Relaxed structures: Fm-3m YP(100) on P63/mmc Ti2GaC(0001)

6 cells of YP(100) on 12 of Ti2GaC(0001), with [01-3] along [11-20]; the film is strained by +4.1% and −2.8% in the plane and +0.1% along its normal. The learned potential PET-MAD placed the film on the substrate, for up to three pairs of terminations. DFT then relaxed up to 6 Å on each side of the interface, with the rest of the substrate held and the rest of the film rigid, and the same atoms of each slab alone.

The interface (24 C, 24 Ga, 30 P, 48 Ti and 30 Y atoms), relaxed in r2SCAN+rVV10:
156
Lattice="-9.1931 0 0 3.0644 -10.6153 0 0 0 38.4" pbc="T T F"
Ga -6.127 -8.847 6.712
Ga -3.063 -8.847 6.712
Ga 0.001 -8.847 6.712
Ga -4.595 -6.193 6.712
Ga -1.531 -6.193 6.712
Ga 1.534 -6.193 6.712
Ga -6.127 -3.539 6.712
Ga -3.063 -3.539 6.712
Ga 0.001 -3.539 6.712
Ga -7.66 -0.885 6.712
Ga -4.595 -0.885 6.712
Ga -1.531 -0.885 6.712
Ti -4.598 -9.73 8.838
Ti -1.534 -9.73 8.838
Ti 1.53 -9.73 8.838
Ti -6.131 -7.077 8.838
Ti -3.066 -7.077 8.838
Ti -0.002 -7.077 8.838
Ti -7.663 -4.423 8.838
Ti -4.598 -4.423 8.838
Ti -1.534 -4.423 8.838
Ti -6.131 -1.769 8.838
Ti -3.066 -1.769 8.838
Ti -0.002 -1.769 8.838
C -4.599 -7.962 9.995
C -1.534 -7.962 9.995
C 1.53 -7.962 9.995
C -6.131 -5.308 9.995
C -3.066 -5.308 9.995
C -0.002 -5.308 9.995
C -7.663 -2.654 9.995
C -4.599 -2.654 9.995
C -1.534 -2.654 9.995
C -6.131 -0.001 9.995
C -3.067 -0.001 9.995
C -0.002 -0.001 9.995
Ti -6.131 -8.846 11.135
Ti -3.067 -8.846 11.135
Ti -0.002 -8.846 11.135
Ti -4.599 -6.192 11.135
Ti -1.535 -6.192 11.135
Ti 1.53 -6.192 11.135
Ti -6.131 -3.538 11.135
Ti -3.067 -3.538 11.135
Ti -0.002 -3.538 11.135
Ti -7.663 -0.884 11.135
Ti -4.599 -0.884 11.135
Ti -1.535 -0.884 11.135
Ga -4.597 -9.731 13.293
Ga -1.532 -9.731 13.293
Ga 1.532 -9.731 13.293
Ga -6.129 -7.077 13.293
Ga -3.064 -7.077 13.293
Ga 0 -7.077 13.293
Ga -7.661 -4.423 13.293
Ga -4.597 -4.423 13.293
Ga -1.532 -4.423 13.293
Ga -6.129 -1.769 13.293
Ga -3.064 -1.769 13.293
Ga 0 -1.769 13.293
Ti -3.098 -8.823 15.448
Ti -7.696 -0.88 15.434
Ti -0.011 -8.865 15.47
Ti -6.139 -8.849 15.487
Ti -4.592 -6.19 15.486
Ti -1.521 -6.191 15.459
Ti 1.558 -6.213 15.475
Ti 0.006 -3.567 15.453
Ti -6.112 -3.541 15.464
Ti -3.058 -3.534 15.491
Ti -4.588 -0.891 15.469
Ti -1.564 -0.899 15.481
C -3.106 -10.596 16.537
C -1.545 -7.958 16.582
C 1.537 -7.987 16.625
C -4.621 -7.944 16.629
C -6.097 -5.309 16.63
C -3.048 -5.299 16.639
C 0.041 -5.338 16.615
C -7.653 -2.666 16.576
C -1.536 -2.676 16.638
C -4.6 -2.631 16.642
C -0.029 -0.015 16.616
C -3.108 -0.014 16.652
Ti -4.63 -9.728 17.747
Ti -1.644 -9.71 17.701
Ti -3.041 -7.056 17.727
Ti 0.01 -7.128 17.74
Ti -1.436 -4.461 17.744
Ti 0.005 -1.846 17.687
Ti -6.172 -1.694 17.675
Ti 1.492 -9.761 17.756
Ti -6.14 -7.068 17.83
Ti -7.619 -4.426 17.756
Ti -4.588 -4.386 17.769
Ti -3.057 -1.786 17.861
P -1.516 -6.931 19.844
P 0.292 -3.472 19.769
P -6.437 -0.001 19.847
P 2.207 -8.688 19.963
P -5.218 -5.39 20.046
P -3.044 -1.676 20.431
Y -0.585 -9.637 20.542
Y -4.216 -7.994 20.524
Y 1.198 -6.062 20.528
Y -5.795 -2.672 20.524
Y -0.273 -0.785 20.52
Y -2.491 -4.338 20.565
P -0.718 -9.644 23.225
Y 2.082 -8.771 23.242
P -4.304 -7.924 23.214
P 1.275 -6.125 23.218
Y -5.117 -5.278 23.231
P -2.308 -4.376 23.238
P -5.895 -2.625 23.209
Y -3.045 -1.7 23.219
P -0.201 -0.81 23.207
Y -3.53 -10.574 23.255
Y -1.514 -7.013 23.278
Y 0.505 -3.473 23.284
P -3.558 -10.559 26.042
Y -0.749 -9.674 26.042
P 2.06 -8.789 26.042
Y -4.324 -7.905 26.042
P -1.515 -7.02 26.042
Y 1.294 -6.136 26.042
P -5.09 -5.251 26.042
Y -2.281 -4.366 26.042
P 0.528 -3.482 26.042
Y -5.856 -2.597 26.042
P -3.047 -1.713 26.042
Y -0.238 -0.828 26.042
Y -3.555 -10.555 28.885
P -0.754 -9.67 28.856
Y 2.063 -8.786 28.885
P -4.329 -7.901 28.856
Y -1.512 -7.017 28.885
P 1.289 -6.132 28.856
Y -5.087 -5.248 28.885
P -2.287 -4.363 28.856
Y 0.531 -3.478 28.885
P -5.862 -2.594 28.856
Y -3.044 -1.709 28.885
P -0.243 -0.824 28.856
Y -0.749 -9.67 31.605
Y -4.324 -7.9 31.605
Y 1.294 -6.131 31.605
Y -2.281 -4.362 31.605
Y -5.857 -2.593 31.605
Y -0.238 -0.824 31.605
P -3.558 -10.554 31.73
P 2.061 -8.784 31.73
P -1.515 -7.015 31.73
P -5.09 -5.246 31.73
P 0.528 -3.477 31.73
P -3.047 -1.708 31.73

The strained slab of Fm-3m YP(100) alone (30 P and 30 Y atoms), relaxed in r2SCAN+rVV10:
60
Lattice="-9.1931 0 0 3.0644 -10.6153 0 0 0 25.6" pbc="T T F"
P -3.562 -10.57 7.112
P 2.056 -8.801 7.112
P -1.519 -7.032 7.112
P -5.094 -5.263 7.112
P 0.524 -3.494 7.112
P -3.051 -1.724 7.112
Y -0.753 -9.686 7.236
Y -4.328 -7.917 7.236
Y 1.29 -6.148 7.236
Y -2.285 -4.379 7.236
Y -5.86 -2.609 7.236
Y -0.242 -0.84 7.236
Y -3.562 -10.573 9.956
P -0.756 -9.686 9.984
Y 2.056 -8.803 9.956
P -4.331 -7.917 9.984
Y -1.519 -7.034 9.956
P 1.287 -6.148 9.984
Y -5.095 -5.265 9.956
P -2.288 -4.379 9.984
Y 0.523 -3.496 9.956
P -5.864 -2.61 9.984
Y -3.052 -1.727 9.956
P -0.246 -0.84 9.984
P -3.56 -10.575 12.801
Y -0.751 -9.691 12.801
P 2.058 -8.806 12.801
Y -4.326 -7.921 12.801
P -1.517 -7.037 12.801
Y 1.292 -6.152 12.801
P -5.092 -5.268 12.801
Y -2.283 -4.383 12.801
P 0.526 -3.498 12.801
Y -5.858 -2.614 12.801
P -3.049 -1.729 12.801
Y -0.24 -0.845 12.801
Y -3.557 -10.572 15.644
P -0.757 -9.687 15.615
Y 2.061 -8.803 15.644
P -4.332 -7.918 15.615
Y -1.514 -7.033 15.644
P 1.286 -6.149 15.615
Y -5.09 -5.264 15.644
P -2.289 -4.379 15.615
Y 0.528 -3.495 15.644
P -5.864 -2.61 15.615
Y -3.047 -1.726 15.644
P -0.246 -0.841 15.615
Y -0.752 -9.686 18.364
Y -4.327 -7.917 18.364
Y 1.291 -6.148 18.364
Y -2.284 -4.379 18.364
Y -5.859 -2.609 18.364
Y -0.241 -0.84 18.364
P -3.56 -10.57 18.488
P 2.058 -8.801 18.488
P -1.517 -7.032 18.488
P -5.092 -5.263 18.488
P 0.526 -3.493 18.488
P -3.049 -1.724 18.488

The interface (24 C, 24 Ga, 30 P, 48 Ti and 30 Y atoms), relaxed in r2SCAN+rVV10:
156
Lattice="-9.1931 0 0 3.0644 -10.6153 0 0 0 38.4" pbc="T T F"
Ti -6.128 -8.846 6.766
Ti -3.063 -8.846 6.766
Ti 0.001 -8.846 6.766
Ti -4.596 -6.192 6.766
Ti -1.531 -6.192 6.766
Ti 1.533 -6.192 6.766
Ti -6.128 -3.539 6.766
Ti -3.063 -3.539 6.766
Ti 0.001 -3.539 6.766
Ti -7.66 -0.885 6.766
Ti -4.596 -0.885 6.766
Ti -1.531 -0.885 6.766
C -4.594 -7.962 7.91
C -1.53 -7.962 7.91
C 1.535 -7.962 7.91
C -6.126 -5.308 7.91
C -3.062 -5.308 7.91
C 0.003 -5.308 7.91
C -7.658 -2.655 7.91
C -4.594 -2.655 7.91
C -1.53 -2.655 7.91
C -9.191 -0.001 7.91
C -6.126 -0.001 7.91
C -3.062 -0.001 7.91
Ti -4.593 -9.73 9.051
Ti -1.529 -9.73 9.051
Ti 1.535 -9.73 9.051
Ti -6.126 -7.076 9.051
Ti -3.061 -7.076 9.051
Ti 0.003 -7.076 9.051
Ti -7.658 -4.423 9.051
Ti -4.593 -4.423 9.051
Ti -1.529 -4.423 9.051
Ti -6.126 -1.769 9.051
Ti -3.061 -1.769 9.051
Ti 0.003 -1.769 9.051
Ga -6.129 -8.846 11.214
Ga -3.064 -8.846 11.214
Ga 0 -8.846 11.214
Ga -4.597 -6.192 11.214
Ga -1.532 -6.192 11.214
Ga 1.532 -6.192 11.214
Ga -6.129 -3.538 11.214
Ga -3.064 -3.538 11.214
Ga 0 -3.538 11.214
Ga -7.661 -0.885 11.214
Ga -4.597 -0.885 11.214
Ga -1.532 -0.885 11.214
Ti -4.6 -4.433 13.342
Ti -4.58 -9.749 13.424
Ti -1.547 -9.725 13.42
Ti 1.542 -9.738 13.379
Ti -6.128 -7.092 13.371
Ti -3.046 -7.105 13.399
Ti -0.013 -7.081 13.425
Ti -7.681 -4.423 13.412
Ti -1.504 -4.44 13.381
Ti -6.154 -1.761 13.402
Ti -3.057 -1.77 13.35
Ti 0.024 -1.78 13.414
C -4.579 -7.978 14.532
C 1.533 -7.969 14.521
C -6.131 -5.32 14.486
C -3.045 -5.322 14.483
C -4.598 -2.662 14.462
C -1.515 -2.674 14.501
C -9.175 -0.021 14.547
C -3.057 -0.005 14.496
C -1.54 -7.969 14.598
C -0.005 -5.313 14.586
C -7.669 -2.656 14.588
C -6.14 -0.003 14.593
Ti -6.129 -8.85 15.646
Ti -4.583 -6.18 15.604
Ti -6.106 -3.559 15.638
Ti -3.07 -3.553 15.58
Ti -4.574 -0.916 15.635
Ti -1.542 -0.914 15.634
Ti 0.014 -8.871 15.688
Ti -1.547 -6.183 15.711
Ti 1.55 -6.205 15.681
Ti -0.012 -3.55 15.75
Ti -3.066 -8.846 15.783
Ti -7.652 -0.897 15.799
Ga 1.526 -9.805 17.618
Ga -6.054 -7.022 17.609
Ga -4.583 -4.386 17.669
Ga -3.117 -1.822 17.663
Ga -1.765 -4.265 17.817
Ga -5.912 -1.888 17.784
Ga -1.401 -10.009 17.888
Ga -3.325 -6.936 17.893
Ga -7.326 -4.468 17.906
Ga -4.842 -9.531 18.001
Ga 0.383 -7.307 17.964
Ga -0.304 -1.676 17.982
P -3.087 -5.691 20.182
P -6.77 -3.937 20.298
P -4.623 -0.307 20.282
P -5.125 -9.237 20.389
P 0.432 -7.434 20.357
Y -5.912 -6.551 20.446
Y -0.279 -4.779 20.424
Y -3.878 -3.013 20.366
P -0.97 -2.102 20.352
Y -7.446 -1.242 20.438
Y 1.225 -10.113 20.467
Y -2.364 -8.347 20.457
P -3.87 -3.03 23.138
P 1.243 -10.099 23.196
Y -5.133 -9.229 23.204
P -2.34 -8.326 23.193
Y 0.47 -7.449 23.203
P -5.909 -6.575 23.18
Y -3.096 -5.678 23.167
P -0.318 -4.798 23.176
Y -6.672 -3.916 23.179
Y -1.051 -2.144 23.179
P -7.409 -1.27 23.186
Y -4.634 -0.375 23.182
Y 1.243 -10.106 25.999
P -5.141 -9.221 25.999
Y -2.332 -8.337 25.999
P 0.477 -7.452 25.999
Y -5.907 -6.567 25.999
P -3.099 -5.683 25.999
Y -0.289 -4.798 25.999
P -6.674 -3.914 25.999
Y -3.865 -3.029 25.999
P -1.056 -2.144 25.999
Y -7.44 -1.26 25.999
P -4.631 -0.375 25.999
P 1.237 -10.102 28.813
Y -5.139 -9.218 28.842
P -2.338 -8.333 28.813
Y 0.479 -7.449 28.842
P -5.913 -6.564 28.813
Y -3.096 -5.68 28.842
P -0.295 -4.795 28.813
Y -6.671 -3.91 28.842
P -3.87 -3.025 28.813
Y -1.053 -2.141 28.842
P -7.445 -1.256 28.813
Y -4.628 -0.372 28.842
Y 1.242 -10.101 31.562
Y -2.333 -8.332 31.562
Y -5.908 -6.563 31.562
Y -0.29 -4.794 31.562
Y -3.865 -3.025 31.562
Y -7.44 -1.255 31.562
P -5.141 -9.216 31.686
P 0.477 -7.447 31.686
P -3.098 -5.678 31.686
P -6.674 -3.909 31.686
P -1.056 -2.139 31.686
P -4.631 -0.37 31.686
